Relaxed structures from a DFT study of Hf on Rh's site in Rh (Fm-3m)

They can include metastable forms and reference structures, such as a clean host or a free molecule. Learned potentials proposed many of the starting structures, and made any amorphous part.

A periodic cell (HfRh215), relaxed in r2SCAN:
216
Lattice="0 11.4064 11.4064 11.4064 0 11.4064 11.4064 11.4064 0" pbc="T T T"
Hf 0 0 0
Rh 1.921 1.921 0
Rh 3.829 3.829 0
Rh 5.703 5.703 0
Rh 7.577 7.577 0
Rh 9.485 9.485 0
Rh 1.921 0 1.921
Rh 0 1.921 1.921
Rh 3.805 1.904 1.904
Rh 1.904 3.805 1.904
Rh 5.706 3.802 1.904
Rh 3.802 5.706 1.904
Rh 7.604 5.7 1.904
Rh 5.7 7.604 1.904
Rh 9.502 7.601 1.904
Rh 7.601 9.502 1.904
Rh 11.406 9.485 1.921
Rh 9.485 11.406 1.921
Rh 3.829 0 3.829
Rh 1.904 1.904 3.805
Rh 5.706 1.904 3.802
Rh 0 3.829 3.829
Rh 3.801 3.801 3.801
Rh 7.604 3.802 3.802
Rh 1.904 5.706 3.802
Rh 5.703 5.703 3.804
Rh 9.502 5.7 3.802
Rh 3.802 7.604 3.802
Rh 7.605 7.605 3.801
Rh 11.406 7.577 3.829
Rh 5.7 9.502 3.802
Rh 9.502 9.502 3.805
Rh 7.577 11.406 3.829
Rh 11.406 11.406 3.794
Rh 5.703 0 5.703
Rh 3.802 1.904 5.706
Rh 7.604 1.904 5.7
Rh 1.904 3.802 5.706
Rh 5.703 3.804 5.703
Rh 9.502 3.802 5.7
Rh 0 5.703 5.703
Rh 3.804 5.703 5.703
Rh 7.603 5.703 5.703
Rh 11.406 5.703 5.703
Rh 1.904 7.604 5.7
Rh 5.703 7.603 5.703
Rh 9.502 7.604 5.706
Rh 13.311 7.604 5.706
Rh 3.802 9.502 5.7
Rh 7.604 9.502 5.706
Rh 11.406 9.506 5.701
Rh 15.208 9.502 5.706
Rh 5.703 11.406 5.703
Rh 9.506 11.406 5.701
Rh 13.307 11.406 5.701
Rh 7.604 13.311 5.706
Rh 11.406 13.307 5.701
Rh 9.502 15.208 5.706
Rh 7.577 0 7.577
Rh 5.7 1.904 7.604
Rh 9.502 1.904 7.601
Rh 3.802 3.802 7.604
Rh 7.605 3.801 7.605
Rh 11.406 3.829 7.577
Rh 1.904 5.7 7.604
Rh 5.703 5.703 7.603
Rh 9.502 5.706 7.604
Rh 13.311 5.706 7.604
Rh 0 7.577 7.577
Rh 3.801 7.605 7.605
Rh 7.604 7.604 7.604
Rh 11.406 7.606 7.606
Rh 15.209 7.604 7.604
Rh 1.904 9.502 7.601
Rh 5.706 9.502 7.604
Rh 9.506 9.506 7.605
Rh 13.307 9.506 7.605
Rh 17.107 9.502 7.604
Rh 3.829 11.406 7.577
Rh 7.606 11.406 7.606
Rh 11.406 11.406 7.605
Rh 15.207 11.406 7.606
Rh 5.706 13.311 7.604
Rh 9.506 13.307 7.605
Rh 13.307 13.307 7.605
Rh 7.604 15.209 7.604
Rh 11.406 15.207 7.606
Rh 9.502 17.107 7.604
Rh 9.485 0 9.485
Rh 7.601 1.904 9.502
Rh 11.406 1.921 9.485
Rh 5.7 3.802 9.502
Rh 9.502 3.805 9.502
Rh 3.802 5.7 9.502
Rh 7.604 5.706 9.502
Rh 11.406 5.701 9.506
Rh 15.208 5.706 9.502
Rh 1.904 7.601 9.502
Rh 5.706 7.604 9.502
Rh 9.506 7.605 9.506
Rh 13.307 7.605 9.506
Rh 17.107 7.604 9.502
Rh 0 9.485 9.485
Rh 3.805 9.502 9.502
Rh 7.605 9.506 9.506
Rh 11.406 9.505 9.505
Rh 15.208 9.506 9.506
Rh 1.921 11.406 9.485
Rh 5.701 11.406 9.506
Rh 9.505 11.406 9.505
Rh 13.307 11.406 9.505
Rh 17.111 11.406 9.506
Rh 7.605 13.307 9.506
Rh 11.406 13.307 9.505
Rh 15.208 13.307 9.506
Rh 5.706 15.208 9.502
Rh 9.506 15.208 9.506
Rh 13.307 15.208 9.506
Rh 7.604 17.107 9.502
Rh 11.406 17.111 9.506
Rh 9.485 1.921 11.406
Rh 7.577 3.829 11.406
Rh 11.406 3.794 11.406
Rh 5.703 5.703 11.406
Rh 9.506 5.701 11.406
Rh 13.307 5.701 11.406
Rh 3.829 7.577 11.406
Rh 7.606 7.606 11.406
Rh 11.406 7.605 11.406
Rh 15.207 7.606 11.406
Rh 1.921 9.485 11.406
Rh 5.701 9.506 11.406
Rh 9.505 9.505 11.406
Rh 13.307 9.505 11.406
Rh 17.111 9.506 11.406
Rh 3.794 11.406 11.406
Rh 7.605 11.406 11.406
Rh 11.406 11.406 11.406
Rh 15.208 11.406 11.406
Rh 19.019 11.406 11.406
Rh 5.701 13.307 11.406
Rh 9.505 13.307 11.406
Rh 13.307 13.307 11.406
Rh 17.111 13.307 11.406
Rh 7.606 15.207 11.406
Rh 11.406 15.208 11.406
Rh 15.207 15.207 11.406
Rh 9.506 17.111 11.406
Rh 13.307 17.111 11.406
Rh 11.406 19.019 11.406
Rh 7.604 5.706 13.311
Rh 11.406 5.701 13.307
Rh 5.706 7.604 13.311
Rh 9.506 7.605 13.307
Rh 13.307 7.605 13.307
Rh 7.605 9.506 13.307
Rh 11.406 9.505 13.307
Rh 15.208 9.506 13.307
Rh 5.701 11.406 13.307
Rh 9.505 11.406 13.307
Rh 13.307 11.406 13.307
Rh 17.111 11.406 13.307
Rh 7.605 13.307 13.307
Rh 11.406 13.307 13.307
Rh 15.208 13.307 13.307
Rh 19.008 13.31 13.31
Rh 9.506 15.208 13.307
Rh 13.307 15.208 13.307
Rh 17.107 15.208 13.311
Rh 20.909 15.212 13.31
Rh 11.406 17.111 13.307
Rh 15.208 17.107 13.311
Rh 13.31 19.008 13.31
Rh 15.212 20.909 13.31
Rh 9.502 5.706 15.208
Rh 7.604 7.604 15.209
Rh 11.406 7.606 15.207
Rh 5.706 9.502 15.208
Rh 9.506 9.506 15.208
Rh 13.307 9.506 15.208
Rh 7.606 11.406 15.207
Rh 11.406 11.406 15.208
Rh 15.207 11.406 15.207
Rh 9.506 13.307 15.208
Rh 13.307 13.307 15.208
Rh 17.107 13.311 15.208
Rh 20.909 13.31 15.212
Rh 11.406 15.207 15.207
Rh 15.209 15.209 15.209
Rh 19.012 15.207 15.207
Rh 13.311 17.107 15.208
Rh 17.11 17.11 15.21
Rh 15.207 19.012 15.207
Rh 13.31 20.909 15.212
Rh 9.502 7.604 17.107
Rh 7.604 9.502 17.107
Rh 11.406 9.506 17.111
Rh 9.506 11.406 17.111
Rh 13.307 11.406 17.111
Rh 11.406 13.307 17.111
Rh 15.208 13.311 17.107
Rh 13.311 15.208 17.107
Rh 17.11 15.21 17.11
Rh 15.21 17.11 17.11
Rh 19.009 17.11 17.11
Rh 17.11 19.009 17.11
Rh 11.406 11.406 19.019
Rh 13.31 13.31 19.008
Rh 15.207 15.207 19.012
Rh 17.11 17.11 19.009
Rh 19.012 19.012 19.012
Rh 20.909 20.909 19.008
Rh 15.212 13.31 20.909
Rh 13.31 15.212 20.909
Rh 20.909 19.008 20.909
Rh 19.008 20.909 20.909
